Relaxed structures from a DFT study of the Σ51 (117)[1-10] symmetric tilt grain boundary in rock-salt HfN

They can include metastable forms and reference structures, such as a clean host or a free molecule. Learned potentials proposed many of the starting structures, and made any amorphous part.

One form of the boundary (38 Hf and 38 N atoms), relaxed in r2SCAN:
76
Lattice="3.1999 0 0 1.5999 11.4259 0 0 0 26.0112" pbc="T T T"
N 1.6 8.343 0.15
Hf 3.2 9.903 0.496
N 3.2 0.049 0.763
Hf 1.6 1.608 1.063
N 3.2 3.172 1.382
Hf 1.6 4.774 1.666
N 3.2 6.295 2.143
Hf 1.6 7.833 2.36
N 3.2 9.407 2.724
Hf 1.6 11.005 3.035
N 1.6 1.163 3.321
Hf 3.2 2.766 3.645
N 1.6 4.312 3.859
Hf 3.2 5.781 4.436
N 1.6 7.368 4.581
Hf 3.2 8.909 4.928
N 1.6 10.534 5.156
Hf 1.6 0.746 5.633
N 3.2 2.194 5.656
N 3.2 5.503 6.5
Hf 3.2 3.471 7.253
N 3.2 8.383 7.277
Hf 1.6 9.988 7.275
Hf 1.6 6.693 7.442
Hf 1.6 0.733 8.909
N 3.2 2.147 8.897
N 1.6 10.473 9.392
Hf 3.2 8.799 9.569
N 1.6 7.286 9.904
Hf 3.2 5.691 10.206
N 1.6 4.196 10.727
Hf 3.2 2.685 10.908
N 1.6 1.077 11.242
Hf 1.6 10.918 11.502
N 3.2 9.342 11.826
Hf 1.6 7.765 12.143
N 3.2 6.208 12.377
Hf 1.6 4.688 12.878
N 3.2 3.082 13.156
Hf 1.6 1.523 13.502
N 1.6 11.377 13.769
Hf 3.2 9.817 14.069
N 1.6 8.253 14.388
Hf 3.2 6.651 14.672
N 1.6 5.13 15.149
Hf 3.2 3.593 15.365
N 1.6 2.019 15.73
Hf 3.2 0.42 16.041
N 3.2 10.263 16.326
Hf 1.6 8.66 16.651
N 3.2 7.114 16.865
Hf 1.6 5.645 17.442
N 3.2 4.058 17.586
Hf 1.6 2.517 17.934
N 3.2 0.892 18.162
Hf 3.2 10.68 18.639
N 1.6 9.232 18.661
N 1.6 5.923 19.505
Hf 3.2 1.438 20.281
N 1.6 3.042 20.283
Hf 1.6 7.955 20.259
Hf 3.2 4.733 20.447
N 1.6 9.279 21.902
Hf 3.2 10.692 21.914
N 3.2 0.953 22.397
Hf 1.6 2.627 22.575
N 3.2 4.139 22.91
Hf 1.6 5.735 23.212
N 3.2 7.23 23.733
Hf 1.6 8.741 23.914
N 3.2 10.349 24.247
Hf 3.2 0.508 24.507
N 1.6 2.084 24.832
Hf 3.2 3.66 25.149
N 1.6 5.217 25.382
Hf 3.2 6.738 25.883

One form of the boundary (40 Hf and 40 N atoms), relaxed in r2SCAN:
80
Lattice="3.1999 0 0 1.5999 11.4259 0 0 0 26.6616" pbc="T T T"
Hf 3.2 8.317 0.387
N 1.6 9.912 0.672
Hf 1.6 0.069 0.951
N 3.2 1.627 1.274
Hf 1.6 3.213 1.532
N 3.2 4.745 1.94
Hf 1.6 6.301 2.168
N 3.2 7.846 2.614
Hf 1.6 9.433 2.905
N 3.2 11.045 3.145
Hf 3.2 1.184 3.497
N 1.6 2.766 3.813
Hf 3.2 4.344 4.222
N 1.6 5.87 4.397
Hf 3.2 7.366 4.696
N 1.6 8.819 5.245
Hf 3.2 10.447 5.353
N 3.2 0.702 5.559
Hf 1.6 2.312 6.081
N 3.2 3.964 6.317
Hf 3.2 0.123 7.609
Hf 1.6 8.427 7.572
N 3.2 9.964 7.629
Hf 1.6 4.86 7.761
N 3.2 6.806 8.015
N 3.2 3.827 9.015
Hf 1.6 2.212 9.208
N 3.2 0.599 9.697
Hf 3.2 10.391 9.881
N 1.6 8.774 10.029
Hf 3.2 7.216 10.246
N 1.6 5.777 10.798
Hf 3.2 4.233 11.084
N 1.6 2.649 11.474
Hf 3.2 1.053 11.774
N 3.2 10.893 12.071
Hf 1.6 9.303 12.386
N 3.2 7.741 12.562
Hf 1.6 6.243 13.023
N 3.2 4.661 13.291
Hf 1.6 3.108 13.718
N 3.2 1.514 14.003
Hf 3.2 11.357 14.282
N 1.6 9.799 14.605
Hf 3.2 8.213 14.863
N 1.6 6.681 15.271
Hf 3.2 5.125 15.499
N 1.6 3.579 15.945
Hf 3.2 1.993 16.236
N 1.6 0.381 16.476
Hf 1.6 10.242 16.828
N 3.2 8.66 17.144
Hf 1.6 7.082 17.553
N 3.2 5.555 17.728
Hf 1.6 4.06 18.027
N 3.2 2.607 18.576
Hf 1.6 0.979 18.684
N 1.6 10.724 18.89
Hf 3.2 9.114 19.412
N 1.6 7.462 19.648
Hf 3.2 2.999 20.903
Hf 1.6 11.303 20.94
N 1.6 1.462 20.959
Hf 3.2 6.566 21.092
N 1.6 4.62 21.346
N 1.6 7.599 22.345
Hf 3.2 9.214 22.539
N 1.6 10.827 23.028
Hf 1.6 1.035 23.212
N 3.2 2.652 23.36
Hf 1.6 4.21 23.577
N 3.2 5.649 24.129
Hf 1.6 7.193 24.414
N 3.2 8.777 24.805
Hf 1.6 10.373 25.105
N 1.6 0.533 25.402
Hf 3.2 2.122 25.717
N 1.6 3.685 25.893
Hf 3.2 5.183 26.354
N 1.6 6.765 26.622

One form of the boundary (38 Hf and 38 N atoms), relaxed in r2SCAN:
76
Lattice="3.1999 0 0 1.5999 11.4259 0 0 0 25.533" pbc="T T T"
Hf 2.4 1.045 0.209
N 0.8 2.64 0.522
Hf 2.4 4.213 0.826
N 4 5.784 1.162
Hf 2.4 7.379 1.434
N 4 8.911 1.786
Hf 2.4 10.488 2.024
N 2.4 0.597 2.503
Hf 0.8 2.15 2.744
N 2.4 3.753 3.033
Hf 0.8 5.341 3.392
N 2.4 6.924 3.699
Hf 4 8.499 4.106
N 2.4 10.022 4.219
Hf 2.4 0.09 4.645
N 0.8 1.648 4.97
Hf 2.4 3.17 5.241
N 0.8 4.838 5.458
Hf 2.4 6.469 5.964
N 4 8.127 6.214
Hf 0.8 1.052 7.349
N 2.4 2.653 7.519
Hf 0.8 4.249 7.508
Hf 2.4 9.036 7.688
N 4 10.864 8.062
N 4 7.957 8.943
Hf 2.4 6.352 9.142
N 0.8 4.711 9.595
Hf 2.4 3.077 9.801
N 0.8 1.484 9.993
Hf 4 11.347 10.159
N 2.4 9.907 10.781
Hf 4 8.354 11.023
N 2.4 6.774 11.369
Hf 0.8 5.185 11.688
N 2.4 3.578 11.986
Hf 0.8 1.985 12.321
N 2.4 0.447 12.502
Hf 2.4 10.381 12.975
N 4 8.786 13.288
Hf 2.4 7.213 13.593
N 0.8 5.641 13.929
Hf 2.4 4.047 14.201
N 0.8 2.515 14.553
Hf 2.4 0.938 14.791
N 2.4 10.829 15.27
Hf 4 9.276 15.511
N 2.4 7.673 15.799
Hf 4 6.084 16.158
N 2.4 4.502 16.465
Hf 0.8 2.927 16.873
N 2.4 1.404 16.985
Hf 2.4 11.336 17.411
N 4 9.778 17.737
Hf 2.4 8.256 18.007
N 4 6.588 18.225
Hf 2.4 4.957 18.731
N 0.8 3.298 18.98
Hf 4 10.374 20.116
Hf 4 7.177 20.274
N 2.4 8.773 20.285
Hf 2.4 2.39 20.454
N 0.8 0.562 20.829
N 0.8 3.469 21.71
Hf 2.4 5.074 21.908
N 4 6.715 22.361
Hf 2.4 8.349 22.567
N 4 9.942 22.759
Hf 0.8 0.079 22.925
N 2.4 1.519 23.548
Hf 0.8 3.072 23.789
N 2.4 4.651 24.136
Hf 4 6.241 24.454
N 2.4 7.848 24.753
Hf 4 9.441 25.088
N 2.4 10.979 25.268

The cleaved cell (38 Hf and 38 N atoms, net moment 0.3 μB), relaxed in r2SCAN with forces of up to 0.10 eV/Å left:
76
Lattice="3.1999 0 0 1.5999 11.4259 0 0 0 39.0112" pbc="T T F"
N 3.203 1.84 7.31
Hf 1.603 0.589 7.558
N 1.603 10.348 7.77
Hf 3.203 8.876 8.237
N 1.603 7.311 8.346
Hf 3.203 5.81 8.827
N 1.603 4.255 9.004
Hf 3.203 2.731 9.169
N 1.603 1.071 9.63
Hf 1.603 10.885 10.056
N 3.203 9.328 10.29
Hf 1.603 7.795 10.667
N 3.203 6.191 10.876
Hf 1.603 4.623 11.297
N 3.203 3.058 11.482
Hf 1.603 1.53 11.865
N 1.603 11.404 12.264
Hf 3.203 9.806 12.478
N 1.603 8.237 12.897
Hf 3.203 6.621 13.1
N 1.603 5.115 13.563
Hf 3.203 3.569 13.753
N 1.603 1.995 14.133
Hf 3.203 0.414 14.474
N 3.203 10.254 14.752
Hf 1.603 8.662 15.115
N 3.203 7.092 15.288
Hf 1.603 5.622 15.873
N 3.203 4.036 15.971
Hf 1.603 2.499 16.361
N 3.203 0.883 16.583
N 1.603 9.226 17.117
Hf 3.203 10.696 17.082
N 1.603 5.905 17.926
Hf 3.203 1.436 18.709
N 1.603 3.041 18.704
Hf 1.603 7.939 18.705
Hf 3.203 4.733 18.901
N 1.603 9.279 20.33
Hf 3.203 10.686 20.371
N 3.203 0.962 20.825
Hf 1.603 2.635 20.993
N 3.203 4.145 21.339
Hf 1.603 5.749 21.641
N 3.203 7.237 22.17
Hf 1.603 8.749 22.356
N 3.203 10.356 22.657
Hf 3.203 0.515 22.939
N 1.603 2.084 23.261
Hf 3.203 3.658 23.568
N 1.603 5.217 23.821
Hf 3.203 6.74 24.308
N 1.603 8.331 24.632
Hf 3.203 9.921 24.907
N 3.203 0.044 25.202
Hf 1.603 1.6 25.528
N 3.203 3.178 25.782
Hf 1.603 4.736 26.101
N 3.203 6.29 26.53
Hf 1.603 7.858 26.847
N 3.203 9.448 27.087
Hf 1.603 11.015 27.484
N 1.603 1.154 27.794
Hf 3.203 2.759 28.033
N 1.603 4.287 28.296
Hf 3.203 5.732 28.698
N 1.603 7.354 29.047
Hf 3.203 9.005 29.327
N 1.603 10.598 29.648
Hf 1.603 0.785 30.01
N 3.203 2.215 30.166
N 3.203 5.52 30.902
Hf 1.603 6.998 31.136
Hf 3.203 3.636 31.568
N 3.203 8.473 31.614
Hf 1.603 9.994 31.702

The cleaved cell (38 Hf and 38 N atoms), relaxed in r2SCAN:
76
Lattice="3.1999 0 0 1.5999 11.4259 0 0 0 39.0112" pbc="T T F"
N 1.603 10.144 6.792
Hf 3.203 8.885 7.036
N 1.603 7.209 7.239
Hf 3.203 5.732 7.694
N 1.603 4.175 7.831
Hf 3.203 2.672 8.342
N 1.603 1.109 8.529
Hf 1.603 11.011 8.659
N 3.203 9.368 9.102
Hf 1.603 7.764 9.529
N 3.203 6.176 9.732
Hf 1.603 4.628 10.147
N 3.203 3.056 10.41
Hf 1.603 1.506 10.808
N 1.603 11.357 11.036
Hf 3.203 9.79 11.331
N 1.603 8.253 11.743
Hf 3.203 6.658 11.946
N 1.603 5.118 12.396
Hf 3.203 3.538 12.604
N 1.603 1.987 13.051
Hf 3.203 0.406 13.34
N 3.203 10.25 13.605
Hf 1.603 8.653 13.957
N 3.203 7.088 14.14
Hf 1.603 5.625 14.733
N 3.203 4.032 14.824
Hf 1.603 2.497 15.231
N 3.203 0.875 15.449
N 1.603 9.213 15.965
Hf 3.203 10.671 15.953
N 1.603 5.904 16.78
Hf 3.203 1.422 17.578
N 1.603 3.03 17.568
Hf 1.603 7.939 17.563
Hf 3.203 4.718 17.744
N 1.603 9.254 19.213
Hf 3.203 10.664 19.226
N 3.203 0.942 19.688
Hf 1.603 2.624 19.858
N 3.203 4.139 20.199
Hf 1.603 5.737 20.5
N 3.203 7.226 21.056
Hf 1.603 8.739 21.232
N 3.203 10.337 21.53
Hf 3.203 0.497 21.814
N 1.603 2.087 22.092
Hf 3.203 3.653 22.433
N 1.603 5.212 22.672
Hf 3.203 6.727 23.198
N 1.603 8.322 23.518
Hf 3.203 9.916 23.791
N 3.203 0.035 24.091
Hf 1.603 1.587 24.329
N 3.203 3.163 24.64
Hf 1.603 4.751 24.954
N 3.203 6.286 25.442
Hf 1.603 7.848 25.743
N 3.203 9.437 26
Hf 1.603 11.009 26.355
N 1.603 1.141 26.601
Hf 3.203 2.74 26.873
N 1.603 4.274 27.151
Hf 3.203 5.703 27.611
N 1.603 7.345 27.958
Hf 3.203 9.017 28.252
N 1.603 10.605 28.538
N 3.203 2.196 28.869
Hf 1.603 0.799 28.999
N 3.203 5.495 29.856
Hf 1.603 6.971 30.034
Hf 3.203 3.432 30.45
N 3.203 8.469 30.507
Hf 1.603 9.996 30.681
Hf 1.603 1.163 32.1
N 3.203 2.37 32.219
